Relaxed structures: Fm-3m Ag(111) on Cmcm La3TaO7(110)

14 cells of Ag(111) on 2 of La3TaO7(110), with [2-31] along [001]; the film is strained by +1.8% and +1.5% in the plane and −1.1% along its normal. The learned potential PET-MAD placed the film on the substrate, for up to three pairs of terminations. DFT then relaxed up to 6 Å on each side of the interface, with the rest of the substrate held and the rest of the film rigid, and the same atoms of each slab alone.

The interface (Ag70La36O84Ta12), relaxed in r2SCAN+rVV10:
202
Lattice="0 7.7489 0 -13.4709 0 0 0 0 44.8" pbc="T T F"
O -11.168 1.428 6.763
O -4.432 1.428 6.763
La -12.294 0.002 7.771
La -5.559 0.002 7.771
La -9.464 2.03 8.023
La -2.728 2.03 8.023
O -7.25 1.352 8.404
O -0.514 1.352 8.404
O -10.121 7.594 8.806
O -3.386 7.594 8.806
O -9.819 4.165 8.915
O -3.084 4.165 8.915
O -10.868 1.977 10.237
O -4.133 1.977 10.237
O -12.438 7.422 10.268
O -5.702 7.422 10.268
O -12.45 4.251 10.432
O -5.714 4.251 10.432
La -7.663 5.769 10.457
La -0.927 5.769 10.457
Ta -10.497 0.011 10.713
Ta -3.762 0.011 10.713
La -6.824 1.972 10.722
La -0.088 1.972 10.722
Ta -10.549 3.9 10.663
Ta -3.813 3.9 10.663
O -8.585 0.261 11.11
O -1.85 0.261 11.11
O -10.226 5.852 11.108
O -3.49 5.852 11.108
O -8.544 3.628 11.171
O -1.809 3.628 11.171
O -10.893 0.291 12.614
O -4.158 0.291 12.614
O -10.804 3.633 12.637
O -4.069 3.633 12.637
O -7.34 5.842 12.663
O -0.605 5.842 12.663
O -7.106 1.937 13.077
O -0.371 1.937 13.077
La -11.779 5.812 13.272
La -5.043 5.812 13.272
La -8.416 0 13.728
La -1.681 0 13.728
La -8.416 3.875 13.728
La -1.681 3.875 13.728
La -11.789 1.937 14.184
La -5.054 1.937 14.184
O -9.726 5.812 14.379
O -2.991 5.812 14.379
O -9.511 1.937 14.698
O -2.776 1.937 14.698
O -12.675 4.141 14.914
O -5.939 4.141 14.914
O -12.675 7.482 14.914
O -5.939 7.482 14.914
O -13.321 1.937 16.445
O -6.585 1.937 16.445
O -8.247 4.141 16.469
O -1.511 4.141 16.469
O -8.247 7.482 16.469
O -1.511 7.482 16.469
La -10.105 5.812 16.683
La -3.369 5.812 16.683
Ta -13.048 0 16.85
Ta -6.312 0 16.85
Ta -13.048 3.875 16.85
Ta -6.312 3.875 16.85
La -9.255 1.937 17.016
La -2.52 1.937 17.016
O -11.113 0.267 17.231
O -4.378 0.267 17.231
O -11.113 3.608 17.231
O -4.378 3.608 17.231
O -12.775 5.812 17.255
O -6.039 5.812 17.255
O -13.421 0.267 18.786
O -6.685 0.267 18.786
O -13.421 3.608 18.786
O -6.685 3.608 18.786
O -9.849 5.812 19.001
O -3.113 5.812 19.001
O -9.633 1.937 19.32
O -2.898 1.937 19.32
La -7.571 5.812 19.515
La -0.835 5.812 19.515
La -10.944 0 19.971
La -4.208 0 19.971
La -10.944 3.875 19.971
La -4.208 3.875 19.971
La -7.581 1.937 20.428
La -0.846 1.937 20.428
O -12.296 5.765 20.681
O -5.562 5.761 20.678
O -12.02 1.967 21.046
O -5.282 1.966 21.041
O -8.464 4.173 21.122
O -1.717 4.18 21.132
O -8.561 7.51 21.069
O -1.826 7.513 21.065
O -10.829 7.487 22.473
O -4.094 7.484 22.463
O -9.137 1.972 22.632
O -2.397 1.979 22.626
O -10.775 4.112 22.649
O -4.038 4.114 22.648
Ta -8.822 0.001 23.032
Ta -2.084 0.006 23.024
Ta -8.874 3.881 23.015
Ta -2.137 3.885 23.021
La -12.562 5.832 22.981
La -5.834 5.83 22.974
O -6.931 0.367 23.285
O -0.195 0.37 23.281
La -11.684 1.842 23.261
La -4.944 1.837 23.254
O -6.922 3.522 23.463
O -0.191 3.529 23.487
O -8.487 5.85 23.461
O -1.755 5.86 23.466
O -9.674 0.256 24.744
O -2.956 0.282 24.724
O -9.183 3.789 24.965
O -2.461 3.81 24.971
O -12.111 5.254 25.281
O -5.389 5.254 25.276
La -9.957 5.939 25.743
La -3.243 5.969 25.718
La -7.009 3.813 25.893
La -0.298 3.863 25.916
O -8.085 5.409 27.045
O -1.362 5.498 27.033
Ag -12.341 0.852 28.715
Ag -9.464 1.353 28.735
Ag -3.72 2.431 28.726
Ag -13.277 5.852 28.736
Ag -7.508 6.918 28.689
Ag -1.789 0.27 28.77
Ag -6.569 1.898 28.775
Ag -11.425 3.581 28.779
Ag -8.577 4.082 28.849
Ag -5.54 4.651 28.845
Ag -4.644 7.436 28.781
Ag -0.809 2.92 28.928
Ag -2.734 5.171 28.866
Ag -10.5 6.393 28.916
Ag -6.278 0.209 31.086
Ag -3.379 0.784 31.11
Ag -0.48 1.301 31.144
Ag -11.069 1.889 31.11
Ag -8.195 2.457 31.096
Ag -5.31 2.983 31.128
Ag -2.439 3.537 31.139
Ag -13.004 4.135 31.116
Ag -10.123 4.658 31.137
Ag -7.224 5.226 31.101
Ag -4.327 5.779 31.122
Ag -1.447 6.322 31.11
Ag -12.075 6.891 31.124
Ag -9.119 7.438 31.107
Ag -10.753 0.22 33.434
Ag -7.867 0.774 33.434
Ag -4.98 1.327 33.434
Ag -2.093 1.881 33.434
Ag -12.678 2.434 33.434
Ag -9.791 2.988 33.434
Ag -6.904 3.541 33.434
Ag -4.018 4.095 33.434
Ag -1.131 4.648 33.434
Ag -11.716 5.202 33.434
Ag -8.829 5.755 33.434
Ag -5.942 6.309 33.434
Ag -3.056 6.862 33.434
Ag -0.169 7.416 33.434
Ag -1.773 0.223 35.754
Ag -12.357 0.776 35.754
Ag -9.471 1.33 35.754
Ag -6.584 1.883 35.754
Ag -3.698 2.437 35.754
Ag -0.811 2.99 35.754
Ag -11.395 3.544 35.754
Ag -8.509 4.097 35.754
Ag -5.622 4.651 35.754
Ag -2.735 5.204 35.754
Ag -13.32 5.758 35.754
Ag -10.433 6.311 35.754
Ag -7.546 6.865 35.754
Ag -4.66 7.418 35.754
Ag -6.263 0.219 38.08
Ag -3.376 0.773 38.08
Ag -0.49 1.326 38.08
Ag -11.074 1.88 38.08
Ag -8.187 2.433 38.08
Ag -5.301 2.987 38.08
Ag -2.414 3.54 38.08
Ag -12.998 4.094 38.08
Ag -10.112 4.647 38.08
Ag -7.225 5.201 38.08
Ag -4.338 5.754 38.08
Ag -1.452 6.308 38.08
Ag -12.036 6.861 38.08
Ag -9.149 7.415 38.08

The strained slab of Fm-3m Ag(111) alone (Ag70), relaxed in r2SCAN+rVV10:
70
Lattice="0 7.7489 0 -13.4709 0 0 0 0 22.4" pbc="T T F"
Ag -1.771 0.246 6.558
Ag -12.355 0.8 6.559
Ag -9.467 1.358 6.559
Ag -6.577 1.911 6.561
Ag -3.69 2.463 6.558
Ag -0.807 3.017 6.558
Ag -11.389 3.568 6.558
Ag -8.499 4.126 6.561
Ag -5.623 4.68 6.562
Ag -2.734 5.23 6.562
Ag -13.315 5.784 6.559
Ag -10.431 6.338 6.563
Ag -7.546 6.895 6.559
Ag -4.657 7.446 6.558
Ag -6.256 0.246 8.884
Ag -3.372 0.803 8.882
Ag -0.484 1.356 8.882
Ag -11.069 1.907 8.884
Ag -8.183 2.46 8.883
Ag -5.295 3.014 8.884
Ag -2.405 3.571 8.885
Ag -12.991 4.121 8.882
Ag -10.108 4.672 8.883
Ag -7.218 5.229 8.886
Ag -4.332 5.786 8.886
Ag -1.446 6.338 8.884
Ag -12.03 6.89 8.884
Ag -9.144 7.441 8.885
Ag -10.744 0.244 11.197
Ag -7.858 0.797 11.197
Ag -4.971 1.351 11.197
Ag -2.084 1.904 11.197
Ag -12.669 2.458 11.197
Ag -9.782 3.011 11.197
Ag -6.895 3.565 11.197
Ag -4.009 4.118 11.197
Ag -1.122 4.672 11.197
Ag -11.706 5.225 11.197
Ag -8.82 5.779 11.197
Ag -5.933 6.332 11.197
Ag -3.047 6.886 11.197
Ag -0.16 7.439 11.197
Ag -1.764 0.246 13.516
Ag -12.348 0.8 13.516
Ag -9.462 1.353 13.516
Ag -6.575 1.907 13.516
Ag -3.688 2.46 13.516
Ag -0.802 3.014 13.516
Ag -11.386 3.567 13.516
Ag -8.499 4.121 13.516
Ag -5.613 4.674 13.516
Ag -2.726 5.228 13.516
Ag -13.31 5.781 13.516
Ag -10.424 6.335 13.516
Ag -7.537 6.888 13.516
Ag -4.651 7.442 13.516
Ag -6.254 0.243 15.842
Ag -3.367 0.796 15.842
Ag -0.48 1.35 15.842
Ag -11.065 1.903 15.842
Ag -8.178 2.457 15.842
Ag -5.292 3.01 15.842
Ag -2.405 3.564 15.842
Ag -12.989 4.117 15.842
Ag -10.103 4.671 15.842
Ag -7.216 5.224 15.842
Ag -4.329 5.778 15.842
Ag -1.443 6.331 15.842
Ag -12.027 6.885 15.842
Ag -9.14 7.438 15.842

The interface (Ag70La36O84Ta12), relaxed in r2SCAN+rVV10:
202
Lattice="0 7.7489 0 -13.4709 0 0 0 0 43.2" pbc="T T F"
La -12.542 7.46 6.661
La -5.806 7.46 6.661
O -7.102 5.897 6.95
O -0.366 5.897 6.95
O -7.123 1.553 7.152
O -0.387 1.553 7.152
La -9.271 2.221 7.194
La -2.535 2.221 7.194
O -10.286 0.122 7.461
O -3.55 0.122 7.461
O -10.578 4.067 7.53
O -3.842 4.067 7.53
La -7.648 5.717 9.134
La -0.913 5.717 9.134
O -12.449 7.399 9.082
O -5.714 7.399 9.082
O -10.97 1.979 9.203
O -4.234 1.979 9.203
O -8.654 3.411 9.254
O -1.919 3.411 9.254
Ta -10.69 3.961 9.425
Ta -3.955 3.961 9.425
Ta -10.513 0.047 9.462
Ta -3.777 0.047 9.462
La -6.746 1.91 9.543
La -0.011 1.91 9.543
O -8.613 0.313 9.731
O -1.878 0.313 9.731
O -12.562 4.203 9.66
O -5.826 4.203 9.66
O -10.191 5.848 9.755
O -3.456 5.848 9.755
O -10.864 0.252 11.38
O -4.128 0.252 11.38
O -10.579 3.675 11.434
O -3.843 3.675 11.434
O -7.368 5.85 11.532
O -0.632 5.85 11.532
O -7.106 1.937 11.879
O -0.371 1.937 11.879
La -11.779 5.812 12.074
La -5.043 5.812 12.074
La -8.416 0 12.53
La -1.681 0 12.53
La -8.416 3.875 12.53
La -1.681 3.875 12.53
La -11.789 1.937 12.986
La -5.054 1.937 12.986
O -9.726 5.812 13.181
O -2.991 5.812 13.181
O -9.511 1.937 13.501
O -2.776 1.937 13.501
O -12.675 4.141 13.716
O -5.939 4.141 13.716
O -12.675 7.482 13.716
O -5.939 7.482 13.716
O -13.321 1.937 15.247
O -6.585 1.937 15.247
O -8.247 4.141 15.271
O -1.511 4.141 15.271
O -8.247 7.482 15.271
O -1.511 7.482 15.271
La -10.105 5.812 15.486
La -3.369 5.812 15.486
Ta -13.048 0 15.652
Ta -6.312 0 15.652
Ta -13.048 3.875 15.652
Ta -6.312 3.875 15.652
La -9.255 1.937 15.818
La -2.52 1.937 15.818
O -11.113 0.267 16.033
O -4.378 0.267 16.033
O -11.113 3.608 16.033
O -4.378 3.608 16.033
O -12.775 5.812 16.057
O -6.039 5.812 16.057
O -13.421 0.267 17.588
O -6.685 0.267 17.588
O -13.421 3.608 17.588
O -6.685 3.608 17.588
O -9.849 5.812 17.804
O -3.113 5.812 17.804
O -9.633 1.937 18.123
O -2.898 1.937 18.123
La -7.571 5.812 18.317
La -0.835 5.812 18.317
La -10.944 0 18.774
La -4.208 0 18.774
La -10.944 3.875 18.774
La -4.208 3.875 18.774
La -7.581 1.937 19.23
La -0.846 1.937 19.23
O -12.282 5.775 19.459
O -5.566 5.757 19.462
O -12.021 1.964 19.84
O -5.283 1.976 19.84
O -8.616 7.531 19.85
O -1.875 7.506 19.832
O -1.75 4.188 19.941
O -8.469 4.17 19.96
O -4.11 7.469 21.244
O -2.43 1.974 21.438
O -9.145 1.975 21.488
O -4.064 4.116 21.483
O -10.805 7.415 21.453
O -10.77 4.146 21.579
La -12.64 5.831 21.743
La -5.852 5.824 21.744
Ta -8.799 0.003 21.83
Ta -8.889 3.877 21.836
Ta -2.162 3.874 21.824
Ta -2.115 7.743 21.781
O -0.235 0.343 21.959
O -6.895 0.358 21.97
La -4.96 1.808 22.064
La -11.727 1.792 22.238
O -0.207 3.545 22.23
O -8.436 5.848 22.224
O -6.902 3.491 22.282
O -1.797 5.857 22.254
O -2.977 0.244 23.517
O -9.44 0.247 23.631
O -2.448 3.833 23.797
O -9.112 3.905 23.845
O -5.363 5.404 24.09
O -12.207 5.466 24.063
La -10.096 5.989 24.381
La -3.269 5.952 24.443
O -12.358 1.967 24.589
La -6.923 3.742 24.624
La -0.157 3.675 24.62
O -6.201 2.05 25.885
Ag -12.253 1.342 26.836
Ag -6.513 0.172 27.177
Ag -9.439 0.693 27.329
Ag -4.496 2.502 27.306
Ag -10.363 3.581 27.336
Ag -0.73 6.862 27.326
Ag -1.652 1.875 27.416
Ag -2.593 4.659 27.436
Ag -5.494 5.277 27.422
Ag -8.413 5.723 27.379
Ag -11.343 6.314 27.428
Ag -3.561 7.432 27.448
Ag -7.583 2.944 27.539
Ag -13.21 4.139 27.618
Ag -4.939 0.783 29.648
Ag -10.708 1.858 29.591
Ag -12.607 7.453 29.642
Ag -2.003 0.213 29.724
Ag -7.809 1.261 29.702
Ag -0.063 2.382 29.707
Ag -2.996 2.961 29.684
Ag -5.851 3.528 29.694
Ag -8.753 4.068 29.735
Ag -3.936 5.746 29.741
Ag -6.824 6.33 29.668
Ag -9.714 6.861 29.722
Ag -11.579 4.639 29.764
Ag -1.056 5.224 29.777
Ag -10.999 0.19 32.022
Ag -0.415 0.743 32.022
Ag -3.301 1.297 32.022
Ag -6.188 1.85 32.022
Ag -9.075 2.403 32.022
Ag -11.961 2.957 32.022
Ag -1.377 3.51 32.022
Ag -4.264 4.064 32.022
Ag -7.15 4.617 32.022
Ag -10.037 5.171 32.022
Ag -12.924 5.724 32.022
Ag -2.339 6.278 32.022
Ag -5.226 6.831 32.022
Ag -8.113 7.385 32.022
Ag -6.508 0.192 34.341
Ag -9.395 0.746 34.341
Ag -12.282 1.299 34.341
Ag -1.697 1.853 34.341
Ag -4.584 2.406 34.341
Ag -7.471 2.96 34.341
Ag -10.357 3.513 34.341
Ag -13.244 4.067 34.341
Ag -2.66 4.62 34.341
Ag -5.546 5.173 34.341
Ag -8.433 5.727 34.341
Ag -11.319 6.281 34.341
Ag -0.735 6.834 34.341
Ag -3.622 7.388 34.341
Ag -2.019 0.189 36.667
Ag -4.905 0.742 36.667
Ag -7.792 1.296 36.667
Ag -10.679 1.849 36.667
Ag -0.094 2.403 36.667
Ag -2.981 2.956 36.667
Ag -5.867 3.51 36.667
Ag -8.754 4.063 36.667
Ag -11.641 4.617 36.667
Ag -1.056 5.17 36.667
Ag -3.943 5.723 36.667
Ag -6.83 6.277 36.667
Ag -9.716 6.83 36.667
Ag -12.603 7.384 36.667

The interface (Ag70La36O84Ta12), relaxed in r2SCAN+rVV10:
202
Lattice="0 7.7489 0 -13.4709 0 0 0 0 46.08" pbc="T T F"
O -11.256 6.614 6.995
O -4.521 6.614 6.995
La -9.476 5.746 7.923
La -2.741 5.746 7.923
La -12.337 7.738 8.408
La -5.601 7.738 8.408
O -7.397 6.452 8.634
O -0.661 6.452 8.634
O -9.849 4.261 9.549
O -3.114 4.261 9.549
O -10.229 7.333 9.452
O -3.493 7.333 9.452
O -11 1.951 10.949
O -4.265 1.951 10.949
O -12.527 7.537 10.921
O -5.792 7.537 10.921
La -7.606 5.791 11.039
La -0.87 5.791 11.039
O -12.48 4.189 11.095
O -5.745 4.189 11.095
Ta -10.531 0.029 11.346
Ta -3.796 0.029 11.346
Ta -10.561 3.84 11.305
Ta -3.826 3.84 11.305
La -6.874 2.006 11.48
La -0.139 2.006 11.48
O -8.619 0.316 11.682
O -1.884 0.316 11.682
O -8.582 3.607 11.822
O -1.847 3.607 11.822
O -10.322 5.845 11.773
O -3.586 5.845 11.773
O -10.881 0.274 13.265
O -4.146 0.274 13.265
O -10.819 3.614 13.28
O -4.083 3.614 13.28
O -7.341 5.863 13.347
O -0.605 5.863 13.347
O -7.106 1.937 13.724
O -0.371 1.937 13.724
La -11.779 5.812 13.919
La -5.043 5.812 13.919
La -8.416 0 14.375
La -1.681 0 14.375
La -8.416 3.875 14.375
La -1.681 3.875 14.375
La -11.789 1.937 14.831
La -5.054 1.937 14.831
O -9.726 5.812 15.026
O -2.991 5.812 15.026
O -9.511 1.937 15.345
O -2.776 1.937 15.345
O -12.675 4.141 15.56
O -5.939 4.141 15.56
O -12.675 7.482 15.56
O -5.939 7.482 15.56
O -13.321 1.937 17.092
O -6.585 1.937 17.092
O -8.247 4.141 17.116
O -1.511 4.141 17.116
O -8.247 7.482 17.116
O -1.511 7.482 17.116
La -10.105 5.812 17.33
La -3.369 5.812 17.33
Ta -13.048 0 17.497
Ta -6.312 0 17.497
Ta -13.048 3.875 17.497
Ta -6.312 3.875 17.497
La -9.255 1.937 17.663
La -2.52 1.937 17.663
O -11.113 0.267 17.877
O -4.378 0.267 17.877
O -11.113 3.608 17.877
O -4.378 3.608 17.877
O -12.775 5.812 17.901
O -6.039 5.812 17.901
O -13.421 0.267 19.433
O -6.685 0.267 19.433
O -13.421 3.608 19.433
O -6.685 3.608 19.433
O -9.849 5.812 19.648
O -3.113 5.812 19.648
O -9.633 1.937 19.967
O -2.898 1.937 19.967
La -7.571 5.812 20.162
La -0.835 5.812 20.162
La -10.944 0 20.618
La -4.208 0 20.618
La -10.944 3.875 20.618
La -4.208 3.875 20.618
La -7.581 1.937 21.074
La -0.846 1.937 21.074
O -12.318 5.763 21.396
O -5.584 5.765 21.403
O -12.018 2.008 21.62
O -5.285 2.004 21.631
O -8.545 7.487 21.698
O -1.82 7.495 21.695
O -8.47 4.138 21.79
O -1.752 4.147 21.767
O -10.787 7.49 23.062
O -4.05 7.485 23.092
O -2.299 1.974 23.249
O -9.031 1.964 23.254
O -10.714 4.164 23.431
O -3.984 4.163 23.423
La -12.443 5.884 23.595
La -5.719 5.872 23.608
Ta -8.807 3.877 23.709
Ta -2.073 3.889 23.687
Ta -8.806 7.683 23.65
Ta -2.068 7.691 23.654
O -6.907 0.317 23.908
O -0.164 0.324 23.885
La -11.727 1.891 23.922
La -4.986 1.884 23.937
O -0.079 3.68 24.125
O -8.395 5.821 24.064
O -1.649 5.83 24.063
O -6.82 3.673 24.186
O -9.718 0.337 25.33
O -2.929 0.382 25.349
O -2.294 3.445 25.642
O -9.057 3.387 25.659
O -11.973 2.484 26.303
O -5.206 2.459 26.323
La -0.199 3.825 26.607
La -6.979 3.69 26.666
La -9.979 1.691 27.042
La -3.162 1.77 27.048
O -7.96 2.245 28.132
O -1.175 2.483 28.109
Ag -0.586 1.032 29.764
Ag -6.327 2.187 29.791
Ag -4.489 4.409 29.804
Ag -10.246 5.572 29.759
Ag -13.114 6.046 29.771
Ag -2.543 6.61 29.803
Ag -5.388 7.148 29.787
Ag -8.318 7.728 29.824
Ag -11.208 0.513 29.921
Ag -12.091 3.332 29.851
Ag -1.627 3.891 29.853
Ag -7.316 5.064 29.866
Ag -9.257 2.884 29.952
Ag -3.57 1.582 30.086
Ag -6.691 0.537 32.132
Ag -0.918 7.191 32.112
Ag -9.573 1.095 32.172
Ag -12.491 1.647 32.155
Ag -1.858 2.187 32.187
Ag -4.819 2.779 32.192
Ag -7.639 3.313 32.183
Ag -10.552 3.872 32.181
Ag -13.444 4.411 32.152
Ag -2.845 4.932 32.152
Ag -5.737 5.523 32.185
Ag -8.647 6.079 32.154
Ag -11.528 6.605 32.19
Ag -3.812 7.659 32.224
Ag -2.215 0.518 34.488
Ag -5.102 1.072 34.488
Ag -7.988 1.625 34.488
Ag -10.875 2.179 34.488
Ag -0.291 2.732 34.488
Ag -3.177 3.286 34.488
Ag -6.064 3.839 34.488
Ag -8.95 4.393 34.488
Ag -11.837 4.946 34.488
Ag -1.253 5.5 34.488
Ag -4.139 6.053 34.488
Ag -7.026 6.607 34.488
Ag -9.913 7.16 34.488
Ag -12.799 7.714 34.488
Ag -11.195 0.521 36.808
Ag -0.611 1.074 36.808
Ag -3.498 1.628 36.808
Ag -6.384 2.181 36.808
Ag -9.271 2.735 36.808
Ag -12.157 3.288 36.808
Ag -1.573 3.842 36.808
Ag -4.46 4.395 36.808
Ag -7.346 4.949 36.808
Ag -10.233 5.502 36.808
Ag -13.12 6.056 36.808
Ag -2.535 6.609 36.808
Ag -5.422 7.163 36.808
Ag -8.309 7.716 36.808
Ag -6.705 0.517 39.134
Ag -9.592 1.071 39.134
Ag -12.479 1.624 39.134
Ag -1.894 2.178 39.134
Ag -4.781 2.731 39.134
Ag -7.668 3.285 39.134
Ag -10.554 3.838 39.134
Ag -13.441 4.392 39.134
Ag -2.857 4.945 39.134
Ag -5.743 5.499 39.134
Ag -8.63 6.052 39.134
Ag -11.517 6.606 39.134
Ag -0.932 7.159 39.134
Ag -3.819 7.713 39.134
